Relaxed structures: R-3 Mo3Te4(10-11) on C2/c NdNbO4(110)

2 cells of Mo3Te4(10-11) on 3 of NdNbO4(110), with [1-10-1] along [1-12]; the film is strained by −0.5% and −3.6% in the plane and +1.1% along its normal. The learned potential PET-MAD placed the film on the substrate, for up to three pairs of terminations. DFT then relaxed up to 6 Å on each side of the interface, with the rest of the substrate held and the rest of the film rigid, and the same atoms of each slab alone.

The interface (24 Mo, 24 Nb, 24 Nd, 96 O and 32 Te atoms), relaxed in r2SCAN+rVV10:
200
Lattice="2.7816 6.2661 0 -12.6887 6.2661 0 0 0 48" pbc="T T F"
O -8.551 6.357 7.35
O -3.394 6.357 7.35
O 1.763 6.357 7.35
Nd -4.943 4.492 7.667
Nd 0.214 4.492 7.667
Nd -7.318 10.758 7.667
O -4.055 2.313 7.994
O -11.587 8.579 7.994
O -6.43 8.579 7.994
O -1.41 2.91 8.324
O -8.942 9.176 8.324
O -3.785 9.176 8.324
Nb -0.086 0.986 8.64
Nb -7.618 7.252 8.64
Nb -2.461 7.252 8.64
O -11.454 5.895 8.946
O -6.297 5.895 8.946
O -1.14 5.895 8.946
O -8.952 4.463 9.593
O -3.796 4.463 9.593
O 1.361 4.463 9.593
Nb -2.597 3.004 9.805
Nb -10.129 9.271 9.805
Nb -4.972 9.271 9.805
O -1.192 1.111 10.221
O -8.724 7.377 10.221
O -3.567 7.377 10.221
O -11.258 8.055 10.736
O -6.102 8.055 10.736
O -0.945 8.055 10.736
O -6.633 3.745 11.084
O -1.476 3.745 11.084
O -9.008 10.011 11.084
Nd -10.389 5.798 11.158
Nd -5.233 5.798 11.158
Nd -0.076 5.798 11.158
Nd -0.273 2.151 12.499
Nd -7.805 8.417 12.499
Nd -2.648 8.417 12.499
O -4.036 4.173 12.554
O 1.12 4.173 12.554
O -6.412 10.439 12.554
O -12.024 6.157 12.98
O -6.868 6.157 12.98
O -1.711 6.158 12.98
O -9.446 6.818 13.299
O -4.289 6.818 13.299
O 0.867 6.818 13.299
Nb -8.008 4.854 13.803
Nb -2.851 4.854 13.803
Nb -10.383 11.12 13.803
O -6.823 3.452 14.047
O -1.666 3.452 14.047
O -9.198 9.718 14.047
O -4.24 2.12 14.588
O 0.917 2.12 14.588
O -6.615 8.386 14.588
Nb -10.587 6.985 14.831
Nb -5.43 6.985 14.831
Nb -0.273 6.985 14.831
O -9.149 5.021 15.335
O -3.992 5.021 15.335
O 1.165 5.021 15.335
O -6.57 5.681 15.654
O -1.413 5.681 15.654
O -8.945 11.947 15.654
O -1.869 1.4 16.08
Nd -5.633 3.421 16.136
Nd -0.476 3.421 16.136
O -9.401 7.666 16.08
O -4.245 7.666 16.08
Nd -8.008 9.687 16.136
Nd -8.211 6.05 17.404
Nd -3.055 6.05 17.404
Nd 2.102 6.05 17.404
O 0.714 1.805 17.46
O -6.818 8.071 17.46
O -1.661 8.071 17.46
O -7.274 3.79 17.886
O -2.117 3.79 17.886
O -9.649 10.056 17.886
O -4.696 4.45 18.205
O 0.461 4.45 18.205
O -7.071 10.716 18.205
Nb -3.258 2.486 18.709
Nb -10.79 8.752 18.709
Nb -5.633 8.752 18.709
O -2.073 1.085 18.952
O -9.605 7.351 18.952
O -4.448 7.351 18.952
O -12.178 6.019 19.494
O -7.021 6.019 19.494
O -1.865 6.019 19.494
Nb -5.836 4.617 19.737
Nb -0.679 4.617 19.737
Nb -8.211 10.883 19.737
O -4.398 2.653 20.241
O 0.758 2.653 20.241
O -6.773 8.919 20.241
O -1.82 3.313 20.56
O -9.352 9.579 20.56
O -4.195 9.579 20.56
Nd -0.895 1.044 21.03
O -9.801 5.294 20.979
O -4.649 5.292 20.979
O 0.507 5.285 20.982
Nd -8.417 7.329 21.054
Nd -3.261 7.322 21.055
Nd -3.453 3.679 22.308
Nd -10.982 9.92 22.301
Nd -5.823 9.954 22.312
O -9.611 11.933 22.333
O -7.268 5.732 22.426
O -2.095 5.717 22.411
O -2.572 1.435 22.741
O -10.116 7.681 22.702
O -5.002 7.701 22.678
O 0.041 2.06 23.081
O -2.356 8.394 23.184
O -7.525 8.443 23.257
Nb -11.242 6.416 23.573
Nb -6.055 6.461 23.643
Nb -0.907 6.441 23.655
O -4.912 4.973 23.821
O 0.262 4.962 23.82
O -7.294 11.216 23.849
O -2.325 3.594 24.495
O -9.84 9.856 24.519
O -4.755 9.856 24.519
Nb -1.058 2.169 24.655
Nb -3.413 8.5 24.789
Nb -8.568 8.517 24.855
O -12.419 6.526 25.038
O -7.258 6.649 25.109
O -2.091 6.601 25.127
O -4.625 7.146 25.379
O 0.532 7.124 25.354
O -9.762 7.196 25.398
Nd -8.877 5.023 25.741
Nd -3.72 4.984 25.75
Nd 1.431 4.978 25.76
O 0.083 2.941 25.856
O -5.224 3.099 26.065
O -7.697 9.434 26.365
Te -1.241 3.974 27.959
Te -7.327 6.776 28.077
Mo -7.57 9.413 28.54
Te 1.487 6.892 28.592
Te -4.868 9.831 28.555
Te -10.323 9.334 28.825
Te -3.914 6.245 28.918
Mo -1.19 6.524 28.854
Te -10.672 5.78 29.327
Te -4.393 2.805 29.623
Mo 0.421 4.802 30.061
Mo -5.948 7.849 30.094
Mo -8.644 7.574 30.297
Mo -2.248 4.493 30.4
Mo -6.228 10.372 30.864
Mo 0.185 7.297 30.956
Mo -8.86 10.12 31.056
Mo -2.491 7.022 31.195
Te -0.489 2.745 31.606
Te -6.911 5.83 31.649
Te 1.876 5.525 32.308
Te -4.552 8.669 32.337
Mo -7.285 8.453 32.414
Mo -0.84 5.316 32.488
Te -9.992 8.153 32.592
Te -3.56 5.04 32.731
Te -1.031 7.938 33.316
Te -7.376 11.071 33.316
Te -0.767 4.125 35.03
Te -7.112 7.258 35.03
Te -0.934 0.741 35.675
Te -7.278 3.874 35.675
Mo -0.861 6.75 35.888
Mo -7.205 9.883 35.888
Te -3.571 6.518 35.988
Te -9.916 9.651 35.988
Te -4.059 3.024 36.843
Te -10.403 6.157 36.843
Mo 0.773 5.018 37.162
Mo -5.571 8.151 37.162
Mo -1.949 4.741 37.42
Mo -8.293 7.875 37.42
Mo -2.275 1.222 38.035
Mo -8.619 4.355 38.035
Mo -2.163 7.209 38.325
Mo -8.507 10.342 38.325
Te -0.155 2.916 38.68
Te -6.499 6.049 38.68
Mo -0.562 5.478 39.5
Te 2.173 5.698 39.543
Mo -6.906 8.611 39.5
Te -4.171 8.831 39.543
Te -3.226 5.164 39.832
Te -9.57 8.297 39.832
Te -3.407 1.731 40.49
Te -9.751 4.864 40.49

The strained slab of R-3 Mo3Te4(10-11) alone (24 Mo and 32 Te atoms), relaxed in r2SCAN+rVV10:
56
Lattice="2.7816 6.2661 0 -12.6887 6.2661 0 0 0 25.92" pbc="T T F"
Te -1.009 3.948 6.688
Te -7.353 7.081 6.688
Te 1.494 6.854 7.288
Te -4.851 9.987 7.288
Te -3.852 6.275 7.639
Mo -1.139 6.48 7.607
Te -10.196 9.408 7.639
Mo -7.484 9.613 7.607
Te -4.297 2.791 8.339
Te -10.641 5.924 8.339
Mo 0.513 4.804 8.848
Mo -5.831 7.937 8.848
Mo -2.175 4.49 9.111
Mo -8.519 7.623 9.111
Mo 0.247 7.306 9.699
Mo -6.097 10.439 9.699
Mo -2.441 7.017 9.94
Mo -8.785 10.15 9.94
Te -0.425 2.742 10.352
Te -6.769 5.875 10.352
Te 1.917 5.555 11.112
Te -4.427 8.688 11.112
Mo -0.801 5.325 11.244
Mo -7.146 8.458 11.244
Te -3.51 5.027 11.446
Te -9.855 8.16 11.446
Te -0.935 7.944 12.096
Te -7.279 11.077 12.096
Te -0.671 4.13 13.81
Te -7.015 7.263 13.81
Te -0.837 0.746 14.455
Te -7.182 3.879 14.455
Mo -0.765 6.755 14.668
Mo -7.109 9.888 14.668
Te -3.475 6.523 14.768
Te -9.819 9.656 14.768
Te -3.962 3.029 15.623
Te -10.307 6.162 15.623
Mo 0.87 5.023 15.942
Mo -5.475 8.156 15.942
Mo -1.852 4.747 16.2
Mo -8.196 7.88 16.2
Mo -2.178 1.227 16.815
Mo -8.522 4.36 16.815
Mo -2.066 7.214 17.105
Mo -8.411 10.347 17.105
Te -0.058 2.922 17.46
Te -6.402 6.054 17.46
Mo -0.465 5.484 18.28
Te 2.27 5.703 18.323
Mo -6.81 8.617 18.28
Te -4.075 8.836 18.323
Te -3.129 5.169 18.612
Te -9.473 8.302 18.612
Te -3.31 1.736 19.27
Te -9.655 4.869 19.27
